Relaxed structures from a DFT study of TaCl5 adsorbed on α-quartz SiO2(0001) with 9.7 geminal silanols per nm²

They can include metastable forms and reference structures, such as a clean host or a free molecule. Learned potentials proposed many of the starting structures, and made any amorphous part.

A slab (Cl5H28O84Si35Ta), relaxed in r2SCAN+rVV10 with the first 56 atoms held:
153
Lattice="12.8783 0 0 -6.4392 11.153 0 0 0 30" pbc="T T F"
O 4.898 0.035 5
H 0.004 0.703 5.009
O 0.299 1.628 5
H 8.283 2.296 5.009
O 8.578 3.221 5
H 3.683 3.89 5.009
O 3.978 4.815 5
H -0.916 5.483 5.009
O -0.621 6.408 5
H 7.363 7.076 5.009
O 7.658 8.001 5
H 2.764 8.669 5.009
O 3.058 9.595 5
H -1.836 10.263 5.009
H 6.634 0.006 5.192
H 2.035 1.599 5.192
H 10.314 3.192 5.192
H 5.714 4.786 5.192
H 1.115 6.379 5.192
H -3.485 7.972 5.192
H 4.794 9.565 5.192
O 7.541 0.274 5.441
O 2.942 1.867 5.441
O -1.658 3.46 5.441
O 6.621 5.053 5.441
O 2.022 6.647 5.441
O -2.578 8.24 5.441
O 5.701 9.833 5.441
Si 4.106 0.968 6.098
Si -0.493 2.562 6.098
Si 7.786 4.155 6.098
Si 3.187 5.748 6.098
Si -1.413 7.341 6.098
Si 6.866 8.935 6.098
Si 2.267 10.528 6.098
O 9.677 0.513 6.697
O 5.077 2.107 6.697
O 0.478 3.7 6.697
O 8.757 5.293 6.697
O 4.157 6.887 6.697
O -0.442 8.48 6.697
O -5.042 10.073 6.697
O -0.869 1.538 7.291
O 7.41 3.131 7.291
O 2.81 4.724 7.291
O -1.789 6.317 7.291
O 6.49 7.911 7.291
O 1.891 9.504 7.291
O -2.709 11.097 7.291
Si 10.744 0.739 7.89
Si 6.144 2.333 7.89
Si 1.545 3.926 7.89
Si -3.054 5.519 7.89
Si 5.224 7.113 7.89
Si 0.625 8.706 7.89
Si -3.974 10.299 7.89
O 6.587 0.911 8.504
O 2.029 2.507 8.478
O 10.293 4.097 8.483
O 5.71 5.698 8.486
O 1.103 7.283 8.47
O -3.495 8.882 8.487
O 4.778 10.47 8.479
O 10.066 1.571 9.096
O 5.467 3.172 9.093
O 0.871 4.761 9.097
O 9.146 6.355 9.095
O 4.538 7.944 9.092
O -0.05 9.54 9.102
O -4.65 11.136 9.096
Si 1.759 1.481 9.695
Si 10.023 3.066 9.697
Si 5.432 4.665 9.696
Si 0.835 6.26 9.691
Si -3.762 7.848 9.7
Si 4.498 9.44 9.691
Si -0.101 11.03 9.722
O 4.899 0.06 10.442
O 0.308 1.709 10.365
O 8.567 3.266 10.367
O 3.975 4.88 10.358
O -0.616 6.474 10.36
O 7.665 8.066 10.375
O 3.049 9.654 10.366
O 7.498 0.129 10.823
O 2.904 1.713 10.812
O -1.715 3.307 10.817
O 6.567 4.889 10.826
O 1.981 6.513 10.803
O -2.621 8.077 10.822
O 5.639 9.672 10.812
Si 4.165 1.015 11.527
Si -0.401 2.648 11.475
Si 7.861 4.196 11.487
Si 3.277 5.827 11.467
Si -1.322 7.394 11.489
Si 6.933 8.992 11.477
Si 2.358 10.599 11.484
O 9.88 0.531 11.986
O 0.645 3.771 11.969
O 8.936 5.285 11.994
O 4.355 6.909 11.98
O -0.256 8.484 12.009
O -4.901 10.116 11.996
O 5.232 2.094 12.06
O 3.644 0.211 12.839
O -0.827 1.8 12.781
O 7.419 3.357 12.794
O 2.822 4.992 12.773
O -1.757 6.516 12.774
O 6.512 8.158 12.793
O 1.912 9.765 12.793
Si 10.827 0.864 13.262
Si 6.178 2.465 13.325
Si 1.555 4.121 13.266
Si -3.002 5.614 13.272
Si 5.263 7.25 13.283
Si 0.67 8.855 13.29
Si -3.91 10.287 13.26
O -3.044 9.023 13.745
O 5.178 10.738 13.879
O 6.926 1.222 14.037
O 2.262 2.841 13.967
O -2.252 4.359 13.963
O 6.008 6.001 13.985
O 1.423 7.609 13.995
H -3.454 8.202 14.097
H 6.515 0.359 14.244
H 10.222 3.503 14.201
H 5.601 5.136 14.196
H 1.002 6.751 14.205
H 4.745 9.902 14.151
H 8.96 1.508 14.327
O 9.915 1.697 14.331
O 5.283 3.393 14.332
H -0.314 4.798 14.289
O 0.639 5.002 14.293
H 8.025 6.35 14.318
O 8.985 6.51 14.31
H 3.386 7.964 14.286
O 4.342 8.152 14.288
H -1.194 9.54 14.309
O -0.244 9.751 14.307
H -5.9 10.777 14.252
H 4.336 3.181 14.377
O -4.942 10.736 14.509
H 1.788 2.408 14.696
Cl 3.698 0.819 16.123
Cl 0.493 1.773 16.325
Cl -3.622 8.904 16.828
Cl 6.132 9.786 16.796
Ta -4.737 10.927 16.768
Cl 1.863 0.214 18.974

A slab (Cl5H28O84Si35Ta), relaxed in r2SCAN+rVV10 with the first 56 atoms held:
153
Lattice="12.8783 0 0 -6.4392 11.153 0 0 0 30" pbc="T T F"
O 4.898 0.035 5
H 0.004 0.703 5.009
O 0.299 1.628 5
H 8.283 2.296 5.009
O 8.578 3.221 5
H 3.683 3.89 5.009
O 3.978 4.815 5
H -0.916 5.483 5.009
O -0.621 6.408 5
H 7.363 7.076 5.009
O 7.658 8.001 5
H 2.764 8.669 5.009
O 3.058 9.595 5
H -1.836 10.263 5.009
H 6.634 0.006 5.192
H 2.035 1.599 5.192
H 10.314 3.192 5.192
H 5.714 4.786 5.192
H 1.115 6.379 5.192
H -3.485 7.972 5.192
H 4.794 9.565 5.192
O 7.541 0.274 5.441
O 2.942 1.867 5.441
O -1.658 3.46 5.441
O 6.621 5.053 5.441
O 2.022 6.647 5.441
O -2.578 8.24 5.441
O 5.701 9.833 5.441
Si 4.106 0.968 6.098
Si -0.493 2.562 6.098
Si 7.786 4.155 6.098
Si 3.187 5.748 6.098
Si -1.413 7.341 6.098
Si 6.866 8.935 6.098
Si 2.267 10.528 6.098
O 9.677 0.513 6.697
O 5.077 2.107 6.697
O 0.478 3.7 6.697
O 8.757 5.293 6.697
O 4.157 6.887 6.697
O -0.442 8.48 6.697
O -5.042 10.073 6.697
O -0.869 1.538 7.291
O 7.41 3.131 7.291
O 2.81 4.724 7.291
O -1.789 6.317 7.291
O 6.49 7.911 7.291
O 1.891 9.504 7.291
O -2.709 11.097 7.291
Si 10.744 0.739 7.89
Si 6.144 2.333 7.89
Si 1.545 3.926 7.89
Si -3.054 5.519 7.89
Si 5.224 7.113 7.89
Si 0.625 8.706 7.89
Si -3.974 10.299 7.89
O 6.617 0.911 8.479
O 1.99 2.504 8.504
O 10.308 4.1 8.478
O 5.693 5.691 8.484
O 1.111 7.292 8.487
O -3.496 8.876 8.47
O 4.785 10.475 8.488
O 10.066 1.576 9.096
O 5.467 3.164 9.096
O 0.867 4.765 9.093
O 9.151 6.354 9.097
O 4.545 7.948 9.095
O -0.062 9.538 9.092
O -4.649 11.132 9.102
Si 1.739 1.47 9.721
Si 10.036 3.073 9.695
Si 5.422 4.659 9.697
Si 0.831 6.257 9.696
Si -3.765 7.853 9.69
Si 4.516 9.441 9.7
Si -0.103 11.033 9.69
O 4.886 0.095 10.364
O 0.296 1.652 10.435
O 8.585 3.302 10.363
O 3.965 4.857 10.366
O -0.625 6.473 10.358
O 7.662 8.067 10.358
O 3.063 9.66 10.373
O 7.476 0.111 10.812
O 2.895 1.72 10.826
O -1.698 3.304 10.813
O 6.562 4.9 10.818
O 1.966 6.481 10.827
O -2.62 8.106 10.803
O 5.655 9.668 10.823
Si 4.196 1.036 11.484
Si -0.436 2.605 11.524
Si 7.876 4.24 11.474
Si 3.261 5.787 11.487
Si -1.324 7.419 11.467
Si 6.955 8.984 11.489
Si 2.332 10.585 11.476
O 9.815 0.556 11.995
O 5.278 2.121 11.987
O 8.924 5.361 11.97
O 4.337 6.874 11.994
O -0.246 8.501 11.98
O -4.858 10.075 12.01
O 0.633 3.683 12.055
O 3.752 0.2 12.793
O -0.952 1.798 12.835
O 7.451 3.39 12.78
O 2.819 4.947 12.793
O -1.78 6.585 12.772
O 6.523 8.104 12.772
O 1.913 9.749 12.792
Si 10.809 0.723 13.257
Si 6.228 2.454 13.262
Si 1.576 4.055 13.321
Si -3.042 5.709 13.266
Si 5.278 7.202 13.271
Si 0.663 8.841 13.282
Si -3.93 10.444 13.289
O 5.234 10.609 13.741
O 7.02 1.176 13.879
O 2.323 2.814 14.037
O -2.327 4.429 13.961
O 6.029 5.947 13.963
O 1.408 7.592 13.983
O -3.178 9.196 13.993
H 4.824 9.789 14.094
H 6.587 0.34 14.152
H 1.911 1.951 14.245
H 5.625 5.091 14.201
H 1.001 6.726 14.191
H -3.598 8.34 14.207
O 1.596 0.186 14.309
H 8.821 1.214 14.254
H 4.361 3.098 14.328
O 5.316 3.287 14.332
O 0.677 4.986 14.323
H 7.969 6.377 14.297
O 8.921 6.582 14.299
H 3.427 7.936 14.318
O 4.386 8.098 14.31
H -1.212 9.554 14.286
O -0.257 9.742 14.288
H -5.793 11.128 14.31
H -0.271 4.775 14.359
O 9.78 1.171 14.508
H 10.084 3.994 14.694
Cl -0.883 2.392 16.117
Cl 8.797 3.368 16.331
Cl 7.98 0.229 16.798
Ta 9.995 1.359 16.767
Cl 4.658 10.483 16.821
Cl 10.165 1.792 18.974

A slab (Cl5H28O84Si35Ta), relaxed in r2SCAN+rVV10 with the first 56 atoms held:
153
Lattice="12.8783 0 0 -6.4392 11.153 0 0 0 30" pbc="T T F"
O 4.898 0.035 5
H 0.004 0.703 5.009
O 0.299 1.628 5
H 8.283 2.296 5.009
O 8.578 3.221 5
H 3.683 3.89 5.009
O 3.978 4.815 5
H -0.916 5.483 5.009
O -0.621 6.408 5
H 7.363 7.076 5.009
O 7.658 8.001 5
H 2.764 8.669 5.009
O 3.058 9.595 5
H -1.836 10.263 5.009
H 6.634 0.006 5.192
H 2.035 1.599 5.192
H 10.314 3.192 5.192
H 5.714 4.786 5.192
H 1.115 6.379 5.192
H -3.485 7.972 5.192
H 4.794 9.565 5.192
O 7.541 0.274 5.441
O 2.942 1.867 5.441
O -1.658 3.46 5.441
O 6.621 5.053 5.441
O 2.022 6.647 5.441
O -2.578 8.24 5.441
O 5.701 9.833 5.441
Si 4.106 0.968 6.098
Si -0.493 2.562 6.098
Si 7.786 4.155 6.098
Si 3.187 5.748 6.098
Si -1.413 7.341 6.098
Si 6.866 8.935 6.098
Si 2.267 10.528 6.098
O 9.677 0.513 6.697
O 5.077 2.107 6.697
O 0.478 3.7 6.697
O 8.757 5.293 6.697
O 4.157 6.887 6.697
O -0.442 8.48 6.697
O -5.042 10.073 6.697
O -0.869 1.538 7.291
O 7.41 3.131 7.291
O 2.81 4.724 7.291
O -1.789 6.317 7.291
O 6.49 7.911 7.291
O 1.891 9.504 7.291
O -2.709 11.097 7.291
Si 10.744 0.739 7.89
Si 6.144 2.333 7.89
Si 1.545 3.926 7.89
Si -3.054 5.519 7.89
Si 5.224 7.113 7.89
Si 0.625 8.706 7.89
Si -3.974 10.299 7.89
O 6.616 0.914 8.488
O 2.017 2.507 8.488
O 10.295 4.1 8.489
O 5.696 5.693 8.484
O 1.099 7.286 8.482
O -3.501 8.88 8.485
O 4.777 10.47 8.479
O 10.069 1.57 9.097
O 5.463 3.168 9.094
O 0.865 4.761 9.094
O 9.145 6.356 9.093
O 4.548 7.948 9.097
O -0.052 9.541 9.097
O -4.652 11.135 9.095
Si 1.75 1.475 9.702
Si 10.026 3.064 9.699
Si 5.427 4.662 9.698
Si 0.827 6.256 9.697
Si -3.77 7.849 9.7
Si 4.509 9.444 9.697
Si -0.091 11.035 9.702
O 4.897 0.087 10.381
O 0.298 1.683 10.381
O 8.566 3.256 10.364
O 3.978 4.872 10.38
O -0.624 6.468 10.372
O 7.658 8.061 10.38
O 3.059 9.654 10.376
O 7.492 0.118 10.821
O 2.894 1.711 10.82
O -1.713 3.299 10.822
O 6.575 4.897 10.812
O 1.969 6.494 10.816
O -2.628 8.087 10.819
O 5.654 9.688 10.812
Si 4.191 1.03 11.49
Si -0.413 2.623 11.49
Si 7.871 4.205 11.472
Si 3.267 5.816 11.485
Si -1.329 7.407 11.484
Si 6.95 9.009 11.483
Si 2.351 10.593 11.488
O 9.858 0.535 11.997
O 5.263 2.123 11.993
O 0.653 3.723 11.993
O 8.963 5.288 11.955
O 4.331 6.917 11.986
O -0.26 8.5 11.993
O -4.861 10.103 11.991
O 3.739 0.206 12.805
O -0.861 1.796 12.805
O 7.421 3.392 12.795
O 2.814 4.99 12.799
O -1.779 6.574 12.794
O 6.491 8.185 12.796
O 1.902 9.762 12.8
Si 10.765 0.894 13.293
Si 6.17 2.492 13.287
Si 1.565 4.083 13.286
Si -3.032 5.666 13.262
Si 5.247 7.271 13.277
Si 0.652 8.859 13.287
Si -3.95 10.453 13.289
O 6.016 6.011 13.945
O 6.906 1.247 14.012
O 2.309 2.834 13.995
O -2.296 4.437 14.012
O 1.39 7.609 14
O -3.211 9.197 13.991
O 5.064 10.796 14.009
H 7.911 6.399 14.081
H 6.499 0.376 14.194
H 1.899 1.969 14.193
H 10.17 3.574 14.212
H 5.605 5.15 14.168
O 8.864 6.562 14.219
H 0.98 6.742 14.191
H -3.637 8.339 14.185
H 4.652 9.933 14.206
O 1.566 0.192 14.303
H 8.887 1.598 14.295
O 9.841 1.793 14.299
H 4.29 3.207 14.282
O 5.244 3.402 14.282
H -0.312 4.786 14.291
O 0.642 4.98 14.294
H 3.372 7.941 14.306
O 4.324 8.143 14.305
H -1.222 9.559 14.297
O -0.27 9.761 14.293
H -5.827 11.149 14.299
Cl 7.888 4.186 16.39
Cl 7.123 8.229 16.463
Cl 5.187 5.754 17.203
Ta 7.46 6.18 17.411
Cl -3.145 6.61 17.503
Cl 7.324 6.101 19.659
